Relaxed structures: P63/mmc Li3As(0001) on F-43m CdS(111)A

4 cells of Li3As(0001) on 4 of CdS(111)A, with [2-1-10] along [10-1]; the film is strained by −4.6% and −4.6% in the plane and −0.6% along its normal. The learned potential PET-MAD placed the film on the substrate, for up to three pairs of terminations. DFT then relaxed up to 6 Å on each side of the interface, with the rest of the substrate held and the rest of the film rigid, and the same atoms of each slab alone.

The interface (24 As, 28 Cd, 72 Li and 28 S atoms), relaxed in r2SCAN+rVV10:
152
Lattice="8.2902 0 0 -4.1451 7.1795 0 0 0 60.48" pbc="T T F"
Cd 2.061 1.176 7.72
S 2.071 5.981 8.537
S 0.082 2.338 8.707
S 4.052 2.338 8.686
S -2.072 6.07 8.715
Cd 6.21 3.574 9.338
Cd 2.069 3.78 9.643
Cd 0.167 7.077 9.649
Cd 3.975 7.074 9.654
S 6.218 3.588 11.949
S 2.072 3.595 12.151
S 0.005 7.177 12.155
S 4.141 7.179 12.159
Cd 2.072 1.197 12.934
Cd 6.218 1.197 12.934
Cd 0 4.786 12.934
Cd 4.145 4.786 12.934
S 2.072 1.197 15.472
S 6.218 1.197 15.472
S 0 4.786 15.472
S 4.145 4.786 15.472
Cd 0 2.393 16.319
Cd 4.145 2.393 16.319
Cd -2.073 5.983 16.319
Cd 2.072 5.983 16.319
S 0 2.393 18.857
S 4.145 2.393 18.857
S -2.073 5.983 18.857
S 2.072 5.983 18.857
Cd 0 0 19.703
Cd 4.145 0 19.703
Cd -2.073 3.59 19.703
Cd 2.072 3.59 19.703
S 0 0 22.241
S 4.145 0 22.241
S -2.073 3.59 22.241
S 2.072 3.59 22.241
Cd 2.072 1.197 23.087
Cd 6.218 1.197 23.087
Cd 0 4.786 23.087
Cd 4.145 4.786 23.087
S 2.072 1.192 25.614
S 6.231 1.192 25.614
S 0.004 4.787 25.638
S 4.151 4.794 25.614
Cd 4.153 2.392 26.381
Cd 0.008 2.386 26.467
Cd -2.073 5.986 26.473
Cd 2.086 5.984 26.468
S 4.154 2.394 28.936
S 0.013 2.294 28.997
S -2.152 6.035 29.002
S 2.171 6.031 28.998
Cd -2.027 3.607 29.804
Cd 2.05 3.609 29.808
Cd 0.013 7.141 29.804
Li 1.407 0.801 30.428
Li 6.927 0.794 30.4
Li 4.161 5.568 30.431
Li 0.001 4.792 31.344
Li 4.152 2.396 31.797
Li 0.005 2.368 32.348
Li 2.104 6.003 32.343
As 0.003 0.006 32.418
As -2.06 3.603 32.44
As 2.063 3.603 32.443
Li -2.093 6.002 32.366
As 0.001 7.173 32.44
Li 2.107 1.223 33.469
Li 6.187 1.221 33.462
Li 4.146 4.756 33.47
Li 0.005 4.792 33.719
Li 0.002 0.007 34.952
Li 4.15 0.044 35.005
Li 2.109 3.577 35.007
Li 6.189 3.576 35.005
As 2.076 1.203 36.239
As 6.221 1.203 36.239
Li 0.004 2.4 36.237
Li 4.149 2.4 36.237
As 0.004 4.792 36.239
As 4.149 4.792 36.239
Li -2.069 5.989 36.237
Li 2.076 5.989 36.237
Li 0.004 0.006 37.505
Li 4.149 0.006 37.505
Li -2.069 3.596 37.505
Li 2.076 3.596 37.505
Li 2.076 1.203 38.823
Li 6.221 1.203 38.823
Li 0.004 4.792 38.823
Li 4.149 4.792 38.823
As 0.004 0.006 40.09
As 4.149 0.006 40.09
Li 0.004 2.4 40.089
Li 4.149 2.4 40.089
As -2.069 3.596 40.09
As 2.076 3.596 40.09
Li -2.069 5.989 40.089
Li 2.076 5.989 40.089
Li 2.076 1.202 41.356
Li 6.221 1.202 41.356
Li 0.004 4.792 41.356
Li 4.149 4.792 41.356
Li 0.003 0.006 42.674
Li 4.149 0.006 42.674
Li -2.069 3.596 42.674
Li 2.076 3.596 42.674
As 2.076 1.203 43.942
As 6.221 1.203 43.942
Li 0.004 2.4 43.94
Li 4.149 2.4 43.94
As 0.004 4.792 43.942
As 4.149 4.792 43.942
Li -2.069 5.989 43.94
Li 2.076 5.989 43.94
Li 0.004 0.006 45.207
Li 4.149 0.006 45.207
Li -2.069 3.596 45.207
Li 2.076 3.596 45.207
Li 2.076 1.203 46.526
Li 6.221 1.203 46.526
Li 0.004 4.792 46.526
Li 4.149 4.792 46.526
As 0.004 0.006 47.792
As 4.149 0.006 47.792
Li 0.004 2.4 47.792
Li 4.149 2.4 47.792
As -2.069 3.596 47.792
As 2.076 3.596 47.792
Li -2.069 5.989 47.792
Li 2.076 5.989 47.792
Li 2.075 1.202 49.063
Li 6.22 1.202 49.063
Li 0.002 4.792 49.063
Li 4.148 4.792 49.063
Li 0.003 0.004 50.356
Li 4.148 0.004 50.356
Li -2.069 3.594 50.356
Li 2.076 3.594 50.356
Li 0.005 2.398 51.557
Li 4.15 2.398 51.557
Li -2.068 5.988 51.557
Li 2.077 5.988 51.557
As 2.076 1.201 51.675
As 6.221 1.201 51.675
As 0.004 4.791 51.675
As 4.149 4.791 51.675
Li 0.006 0.005 52.841
Li 4.151 0.005 52.841
Li -2.067 3.595 52.841
Li 2.078 3.595 52.841

The strained slab of P63/mmc Li3As(0001) alone (24 As and 72 Li atoms), relaxed in r2SCAN+rVV10:
96
Lattice="8.2902 0 0 -4.1451 7.1795 0 0 0 35.84" pbc="T T F"
Li 2.081 1.201 7.068
Li 6.225 1.2 7.067
Li 0.008 4.791 7.069
Li 4.152 4.79 7.067
As 0.007 0.005 8.225
As 4.152 0.005 8.226
As -2.066 3.595 8.226
As 2.079 3.595 8.226
Li 0.011 2.395 8.345
Li 4.156 2.396 8.347
Li -2.062 5.985 8.345
Li 2.083 5.985 8.349
Li 2.081 1.202 9.55
Li 6.226 1.202 9.55
Li 0.008 4.791 9.551
Li 4.154 4.79 9.55
Li 0.008 0.006 10.864
Li 4.153 0.006 10.864
Li -2.064 3.596 10.865
Li 2.08 3.596 10.864
As 2.08 1.204 12.144
As 6.225 1.204 12.144
Li 0.008 2.401 12.143
Li 4.153 2.401 12.143
As 0.007 4.794 12.144
As 4.153 4.794 12.144
Li -2.065 5.99 12.143
Li 2.08 5.99 12.143
Li 0.008 0.007 13.41
Li 4.153 0.007 13.41
Li -2.065 3.597 13.41
Li 2.08 3.597 13.41
Li 2.08 1.204 14.728
Li 6.225 1.204 14.728
Li 0.008 4.794 14.728
Li 4.153 4.794 14.728
As 0.008 0.007 15.995
As 4.153 0.007 15.995
Li 0.007 2.401 15.994
Li 4.152 2.401 15.994
As -2.065 3.597 15.995
As 2.08 3.597 15.995
Li -2.065 5.991 15.994
Li 2.08 5.991 15.994
Li 2.08 1.204 17.262
Li 6.225 1.204 17.262
Li 0.008 4.793 17.262
Li 4.153 4.793 17.262
Li 0.007 0.007 18.58
Li 4.152 0.007 18.58
Li -2.065 3.597 18.58
Li 2.08 3.597 18.58
As 2.08 1.204 19.847
As 6.225 1.204 19.847
Li 0.008 2.401 19.845
Li 4.153 2.401 19.845
As 0.007 4.794 19.847
As 4.153 4.794 19.847
Li -2.065 5.99 19.845
Li 2.08 5.99 19.845
Li 0.008 0.007 21.113
Li 4.153 0.007 21.113
Li -2.065 3.597 21.113
Li 2.08 3.597 21.113
Li 2.08 1.204 22.431
Li 6.225 1.204 22.431
Li 0.008 4.794 22.431
Li 4.153 4.794 22.431
As 0.008 0.007 23.698
As 4.153 0.007 23.698
Li 0.007 2.401 23.697
Li 4.152 2.401 23.697
As -2.065 3.597 23.698
As 2.08 3.597 23.698
Li -2.065 5.991 23.697
Li 2.08 5.991 23.697
Li 2.079 1.204 24.968
Li 6.224 1.204 24.968
Li 0.006 4.793 24.968
Li 4.151 4.793 24.968
Li 0.007 0.005 26.262
Li 4.152 0.005 26.262
Li -2.066 3.595 26.262
Li 2.08 3.595 26.262
Li 0.008 2.4 27.462
Li 4.154 2.4 27.462
Li -2.064 5.989 27.462
Li 2.081 5.989 27.462
As 2.08 1.202 27.581
As 6.225 1.202 27.581
As 0.008 4.792 27.581
As 4.153 4.792 27.581
Li 0.01 0.006 28.746
Li 4.155 0.006 28.746
Li -2.063 3.596 28.746
Li 2.082 3.596 28.746

The interface (24 As, 28 Cd, 72 Li and 28 S atoms), relaxed in r2SCAN+rVV10:
152
Lattice="8.2902 0 0 -4.1451 7.1795 0 0 0 60.48" pbc="T T F"
S 4.142 2.344 7.746
S -2.031 6.013 7.749
S 2.023 6.007 7.746
Cd 4.143 0.003 8.7
Cd 2.458 3.814 8.741
Cd 5.827 3.816 8.736
Cd 4.139 6.735 8.738
S -0.002 0.014 11.229
S -2.066 3.585 11.228
S 2.059 3.585 11.231
S 4.142 0 11.265
Cd 2.086 1.189 12.071
Cd 6.199 1.188 12.069
Cd -0.005 4.804 12.07
Cd 4.142 4.788 12.089
S 2.072 1.197 14.612
S 6.218 1.197 14.612
S 0 4.786 14.612
S 4.145 4.786 14.612
Cd 0 2.393 15.458
Cd 4.145 2.393 15.458
Cd -2.073 5.983 15.458
Cd 2.072 5.983 15.458
S 0 2.393 17.996
S 4.145 2.393 17.996
S -2.073 5.983 17.996
S 2.072 5.983 17.996
Cd 0 0 18.843
Cd 4.145 0 18.843
Cd -2.073 3.59 18.843
Cd 2.072 3.59 18.843
S 0 0 21.381
S 4.145 0 21.381
S -2.073 3.59 21.381
S 2.072 3.59 21.381
Cd 2.072 1.197 22.227
Cd 6.218 1.197 22.227
Cd 0 4.786 22.227
Cd 4.145 4.786 22.227
S 2.072 1.197 24.765
S 6.218 1.197 24.765
S 0 4.786 24.765
S 4.145 4.786 24.765
Cd -0.019 2.371 25.535
Cd 2.083 6.011 25.539
Cd 4.169 2.38 25.605
Cd -2.075 5.984 25.72
S -0.186 2.155 28.052
Cd 1.839 3.699 28.055
S 2.164 6.224 28.059
S 4.079 2.413 28.163
S -1.98 5.908 28.365
Cd 4.236 0.057 29.153
Cd 6.2 3.448 29.157
Cd -4.055 7.104 29.36
S 1.545 3.86 30.501
Li -0.389 4.987 30.792
Li 6.12 1.226 31.113
Li 2.32 1.638 31.085
Li 3.861 4.299 31.076
Li 1.977 5.723 31.95
Li 0.151 2.566 31.953
As 8.211 0.02 32.092
As 6.184 3.578 32.168
Li -2.172 6.013 32.184
As -0.029 7.173 32.17
Li 4.241 2.308 32.921
As 2.224 3.478 33.114
Li 6.362 1.077 33.567
Li 0.044 4.731 33.649
Li 1.924 1.13 33.693
Li 4.107 4.904 33.688
Li 4.091 0.002 35.059
Li 6.16 3.582 35.058
Li 4.102 7.168 35.173
Li 2.004 3.59 35.387
As 2.009 1.195 36.382
As 6.154 1.195 36.382
Li -0.063 2.392 36.38
Li 4.082 2.392 36.38
As -0.063 4.784 36.382
As 4.082 4.784 36.382
Li -2.136 5.981 36.38
Li 2.01 5.981 36.38
Li 2.01 3.588 37.648
Li 6.155 3.588 37.648
Li -0.063 7.177 37.648
Li 4.082 7.177 37.648
Li 2.01 1.195 38.966
Li 6.155 1.195 38.966
Li -0.063 4.784 38.966
Li 4.082 4.784 38.966
Li -0.063 2.392 40.232
Li 4.082 2.392 40.232
As 2.01 3.588 40.233
As 6.155 3.588 40.233
Li -2.136 5.981 40.232
Li 2.009 5.981 40.232
As -0.063 7.178 40.233
As 4.082 7.178 40.233
Li 2.01 1.194 41.499
Li 6.155 1.194 41.499
Li -0.063 4.784 41.499
Li 4.082 4.784 41.499
Li 2.009 3.588 42.817
Li 6.154 3.588 42.817
Li -0.063 7.177 42.817
Li 4.082 7.177 42.817
As 2.009 1.195 44.085
As 6.154 1.195 44.085
Li -0.063 2.392 44.083
Li 4.082 2.392 44.083
As -0.063 4.784 44.085
As 4.082 4.784 44.085
Li -2.136 5.981 44.083
Li 2.01 5.981 44.083
Li 2.01 3.588 45.351
Li 6.155 3.588 45.351
Li -0.063 7.177 45.351
Li 4.082 7.177 45.351
Li 2.01 1.195 46.669
Li 6.155 1.195 46.669
Li -0.063 4.784 46.669
Li 4.082 4.784 46.669
Li -0.063 2.392 47.935
Li 4.082 2.392 47.935
As 2.01 3.588 47.935
As 6.155 3.588 47.935
Li -2.136 5.981 47.935
Li 2.009 5.981 47.935
As -0.063 7.178 47.935
As 4.082 7.178 47.935
Li 2.008 1.194 49.206
Li 6.153 1.194 49.206
Li -0.064 4.784 49.206
Li 4.081 4.784 49.206
Li 2.009 3.586 50.5
Li 6.154 3.586 50.5
Li -0.063 7.175 50.5
Li 4.082 7.175 50.5
Li -0.062 2.39 51.7
Li 4.083 2.39 51.7
Li -2.135 5.98 51.7
Li 2.01 5.98 51.7
As 2.01 1.193 51.819
As 6.155 1.193 51.819
As -0.063 4.783 51.819
As 4.082 4.783 51.819
Li 2.011 3.587 52.984
Li 6.157 3.587 52.984
Li -0.061 7.176 52.984
Li 4.084 7.176 52.984
